Relaxed structures from a DFT study of cyclo[C(CHC)CCHCHCH] adsorbed on Rh(211)

They can include metastable forms and reference structures, such as a clean host or a free molecule. Learned potentials proposed many of the starting structures, and made any amorphous part.

A slab (C7H4Rh72), relaxed in rev-vdW-DF2 with the first 36 atoms held:
83
Lattice="10.4379 0 0 -2.0876 10.227 0 0 0 25" pbc="T T F"
Rh 9.394 0.852 6
Rh 7.307 2.557 6
Rh 5.219 4.261 6
Rh 3.131 5.966 6
Rh 1.044 7.67 6
Rh -1.044 9.375 6
Rh 3.479 0 6.778
Rh 1.392 1.704 6.778
Rh -0.696 3.409 6.778
Rh 7.654 5.114 6.778
Rh 5.567 6.818 6.778
Rh 3.479 8.523 6.778
Rh 5.915 0.852 7.556
Rh 3.827 2.557 7.556
Rh 1.74 4.261 7.556
Rh -0.348 5.966 7.556
Rh 8.002 7.67 7.556
Rh 5.915 9.375 7.556
Rh 0 0 8.334
Rh 8.35 1.704 8.334
Rh 6.263 3.409 8.334
Rh 4.175 5.114 8.334
Rh 2.088 6.818 8.334
Rh 0 8.523 8.334
Rh 2.436 0.852 9.112
Rh 0.348 2.557 9.112
Rh 8.698 4.261 9.112
Rh 6.611 5.966 9.112
Rh 4.523 7.67 9.112
Rh 2.436 9.375 9.112
Rh 6.959 0 9.89
Rh 4.871 1.704 9.89
Rh 2.783 3.409 9.89
Rh 0.696 5.114 9.89
Rh -1.392 6.818 9.89
Rh 6.959 8.523 9.89
Rh 7.295 2.555 10.649
Rh 5.226 4.261 10.647
Rh 3.123 5.951 10.647
Rh 9.38 0.835 10.654
Rh 1.034 7.662 10.674
Rh -1.05 9.36 10.668
Rh 1.371 1.676 11.399
Rh 9.724 3.386 11.395
Rh 7.651 5.111 11.385
Rh 5.549 6.796 11.396
Rh 3.468 8.5 11.411
Rh 1.374 10.214 11.405
Rh 5.914 0.849 12.178
Rh 3.831 2.551 12.179
Rh 1.741 4.256 12.164
Rh -0.356 5.968 12.187
Rh 7.999 7.663 12.183
Rh 5.931 9.374 12.187
Rh 8.341 1.702 13.025
Rh 6.262 3.389 13.03
Rh 4.189 5.103 13.032
Rh 2.103 6.786 13.014
Rh 0.01 0.001 13.057
Rh -0.009 8.47 13.137
Rh 0.314 2.594 13.694
Rh 8.669 4.217 13.697
Rh 6.586 5.921 13.693
Rh 4.536 7.652 13.697
Rh 2.442 9.276 13.748
Rh 2.377 0.951 13.869
Rh 2.745 3.48 14.424
Rh 0.66 5.07 14.408
Rh 4.877 10.181 14.417
Rh 4.853 1.686 14.472
Rh 8.963 6.675 14.462
Rh 6.916 8.458 14.498
C -0.926 9.961 14.927
C 3.732 0.244 15.199
C -0.086 8.806 15.353
C 1.312 9.158 15.646
C 8.243 9.84 15.655
H 9.713 0.467 15.932
C -0.937 7.869 16.105
C 8.218 8.552 16.31
H 1.881 8.595 16.392
H -0.52 7.208 16.872
H 7.544 8.287 17.127

A slab (C7H4Rh72), relaxed in rev-vdW-DF2 with the first 36 atoms held:
83
Lattice="10.4379 0 0 -2.0876 10.227 0 0 0 25" pbc="T T F"
Rh 9.394 0.852 6
Rh 7.307 2.557 6
Rh 5.219 4.261 6
Rh 3.131 5.966 6
Rh 1.044 7.67 6
Rh -1.044 9.375 6
Rh 3.479 0 6.778
Rh 1.392 1.704 6.778
Rh -0.696 3.409 6.778
Rh 7.654 5.114 6.778
Rh 5.567 6.818 6.778
Rh 3.479 8.523 6.778
Rh 5.915 0.852 7.556
Rh 3.827 2.557 7.556
Rh 1.74 4.261 7.556
Rh -0.348 5.966 7.556
Rh 8.002 7.67 7.556
Rh 5.915 9.375 7.556
Rh 0 0 8.334
Rh 8.35 1.704 8.334
Rh 6.263 3.409 8.334
Rh 4.175 5.114 8.334
Rh 2.088 6.818 8.334
Rh 0 8.523 8.334
Rh 2.436 0.852 9.112
Rh 0.348 2.557 9.112
Rh 8.698 4.261 9.112
Rh 6.611 5.966 9.112
Rh 4.523 7.67 9.112
Rh 2.436 9.375 9.112
Rh 6.959 0 9.89
Rh 4.871 1.704 9.89
Rh 2.783 3.409 9.89
Rh 0.696 5.114 9.89
Rh -1.392 6.818 9.89
Rh 6.959 8.523 9.89
Rh 9.394 0.857 10.639
Rh 7.308 2.561 10.64
Rh 1.037 7.665 10.628
Rh -1.068 9.377 10.632
Rh 5.203 4.253 10.677
Rh 3.129 5.945 10.661
Rh 3.472 0.004 11.396
Rh 1.388 1.668 11.436
Rh 9.733 3.387 11.405
Rh 7.632 5.093 11.395
Rh 5.542 6.797 11.435
Rh 3.467 8.509 11.395
Rh 5.921 0.889 12.151
Rh 3.81 2.55 12.208
Rh 1.748 4.232 12.176
Rh -0.339 5.96 12.178
Rh 8 7.66 12.188
Rh 5.913 9.38 12.165
Rh -0.019 8.494 12.925
Rh 8.345 1.704 13.032
Rh 6.262 3.419 13.049
Rh 2.099 6.771 13.004
Rh 8.308 10.219 13.019
Rh 4.167 5.085 13.197
Rh 0.32 2.492 13.704
Rh 8.664 4.257 13.699
Rh 6.666 5.966 13.713
Rh 2.473 9.404 13.733
Rh 4.479 7.728 13.8
Rh 2.391 0.728 13.91
Rh 6.944 0.009 14.412
Rh 4.881 1.706 14.425
Rh 6.924 8.497 14.415
Rh 2.671 3.29 14.511
Rh 0.577 4.969 14.455
Rh -1.303 6.856 14.476
C 0.781 9.071 14.665
C 3.025 6.813 14.922
C 3.671 5.542 15.339
C 1.664 6.85 15.527
C 0.61 7.905 15.52
H 4.711 5.541 15.687
C 2.695 4.765 16.114
C 1.491 5.586 16.244
H 0.043 8.008 16.46
H 3.008 4.102 16.93
H 0.77 5.457 17.057

A slab (C7H4Rh72), relaxed in rev-vdW-DF2 with the first 36 atoms held:
83
Lattice="10.4379 0 0 -2.0876 10.227 0 0 0 25" pbc="T T F"
Rh 9.394 0.852 6
Rh 7.307 2.557 6
Rh 5.219 4.261 6
Rh 3.131 5.966 6
Rh 1.044 7.67 6
Rh -1.044 9.375 6
Rh 3.479 0 6.778
Rh 1.392 1.704 6.778
Rh -0.696 3.409 6.778
Rh 7.654 5.114 6.778
Rh 5.567 6.818 6.778
Rh 3.479 8.523 6.778
Rh 5.915 0.852 7.556
Rh 3.827 2.557 7.556
Rh 1.74 4.261 7.556
Rh -0.348 5.966 7.556
Rh 8.002 7.67 7.556
Rh 5.915 9.375 7.556
Rh 0 0 8.334
Rh 8.35 1.704 8.334
Rh 6.263 3.409 8.334
Rh 4.175 5.114 8.334
Rh 2.088 6.818 8.334
Rh 0 8.523 8.334
Rh 2.436 0.852 9.112
Rh 0.348 2.557 9.112
Rh 8.698 4.261 9.112
Rh 6.611 5.966 9.112
Rh 4.523 7.67 9.112
Rh 2.436 9.375 9.112
Rh 6.959 0 9.89
Rh 4.871 1.704 9.89
Rh 2.783 3.409 9.89
Rh 0.696 5.114 9.89
Rh -1.392 6.818 9.89
Rh 6.959 8.523 9.89
Rh 9.39 0.84 10.648
Rh 7.3 2.538 10.646
Rh 5.211 4.253 10.656
Rh 3.121 5.959 10.652
Rh 1.032 7.658 10.65
Rh -1.051 9.366 10.653
Rh 1.38 1.684 11.398
Rh 9.725 3.38 11.401
Rh 7.632 5.091 11.405
Rh 5.55 6.808 11.394
Rh 3.462 8.494 11.407
Rh 1.379 10.201 11.402
Rh 5.907 0.854 12.196
Rh 3.827 2.56 12.19
Rh 1.744 4.264 12.177
Rh -0.345 5.958 12.174
Rh 7.995 7.666 12.181
Rh 5.909 9.369 12.184
Rh 0.005 0.001 13.039
Rh 8.351 1.693 13.033
Rh 6.289 3.379 12.985
Rh 2.05 6.826 13.015
Rh 0 8.527 13.045
Rh 4.141 5.084 13.076
Rh 2.421 0.828 13.69
Rh 0.339 2.534 13.702
Rh 8.709 4.244 13.7
Rh 2.435 9.365 13.704
Rh 6.662 5.937 13.78
Rh 4.507 7.685 13.816
Rh 0.674 5.059 14.418
Rh 9.05 6.78 14.419
Rh 6.982 8.537 14.424
Rh 4.85 10.192 14.426
Rh 4.899 1.692 14.5
Rh 2.736 3.358 14.48
C 4.857 5.956 14.7
C 4.125 3.142 15.875
C 5.299 5.437 15.942
C 5.074 4.133 16.404
C 4.332 1.929 16.64
H 5.866 6.115 16.592
H 3.593 1.136 16.768
C 5.78 3.51 17.489
C 5.378 2.195 17.603
H 6.563 3.996 18.07
H 5.757 1.47 18.323

A slab (C7H4Rh72), relaxed in rev-vdW-DF2 with the first 36 atoms held:
83
Lattice="10.4379 0 0 -2.0876 10.227 0 0 0 25" pbc="T T F"
Rh 9.394 0.852 6
Rh 7.307 2.557 6
Rh 5.219 4.261 6
Rh 3.131 5.966 6
Rh 1.044 7.67 6
Rh -1.044 9.375 6
Rh 3.479 0 6.778
Rh 1.392 1.704 6.778
Rh -0.696 3.409 6.778
Rh 7.654 5.114 6.778
Rh 5.567 6.818 6.778
Rh 3.479 8.523 6.778
Rh 5.915 0.852 7.556
Rh 3.827 2.557 7.556
Rh 1.74 4.261 7.556
Rh -0.348 5.966 7.556
Rh 8.002 7.67 7.556
Rh 5.915 9.375 7.556
Rh 0 0 8.334
Rh 8.35 1.704 8.334
Rh 6.263 3.409 8.334
Rh 4.175 5.114 8.334
Rh 2.088 6.818 8.334
Rh 0 8.523 8.334
Rh 2.436 0.852 9.112
Rh 0.348 2.557 9.112
Rh 8.698 4.261 9.112
Rh 6.611 5.966 9.112
Rh 4.523 7.67 9.112
Rh 2.436 9.375 9.112
Rh 6.959 0 9.89
Rh 4.871 1.704 9.89
Rh 2.783 3.409 9.89
Rh 0.696 5.114 9.89
Rh -1.392 6.818 9.89
Rh 6.959 8.523 9.89
Rh 9.38 0.842 10.631
Rh 7.286 2.548 10.643
Rh 5.217 4.262 10.64
Rh 3.134 5.964 10.631
Rh -1.032 9.34 10.633
Rh 1.027 7.654 10.67
Rh 1.381 1.688 11.403
Rh 9.725 3.386 11.408
Rh 7.637 5.095 11.405
Rh 5.555 6.794 11.402
Rh 3.465 8.504 11.391
Rh 1.365 10.204 11.415
Rh 5.921 0.853 12.178
Rh 3.819 2.546 12.174
Rh 1.749 4.269 12.159
Rh -0.355 5.976 12.207
Rh 8.007 7.674 12.18
Rh 5.911 9.343 12.198
Rh 10.417 0.031 12.938
Rh 6.25 3.402 13.025
Rh 4.167 5.106 13.04
Rh 2.097 6.804 13.013
Rh 8.304 1.718 13.121
Rh -0.001 8.505 13.203
Rh 8.653 4.27 13.71
Rh 6.582 5.965 13.698
Rh 4.515 7.634 13.698
Rh 2.482 9.364 13.681
Rh 2.428 0.851 13.834
Rh 0.342 2.573 13.804
Rh 4.854 1.664 14.416
Rh 2.755 3.369 14.409
Rh 0.674 5.05 14.406
Rh 4.791 10.15 14.438
C 9.621 1.131 14.473
Rh 8.993 6.667 14.501
Rh 7.001 8.561 14.533
C -0.494 9.679 15.032
C 0.256 8.523 15.461
C 9.559 0.216 15.586
H 1.347 8.488 15.585
C -1.849 9.521 15.672
C -0.603 7.608 16.214
C 8.559 8.266 16.385
H 8.927 0.411 16.462
H -0.207 6.876 16.921
H 7.825 7.987 17.141
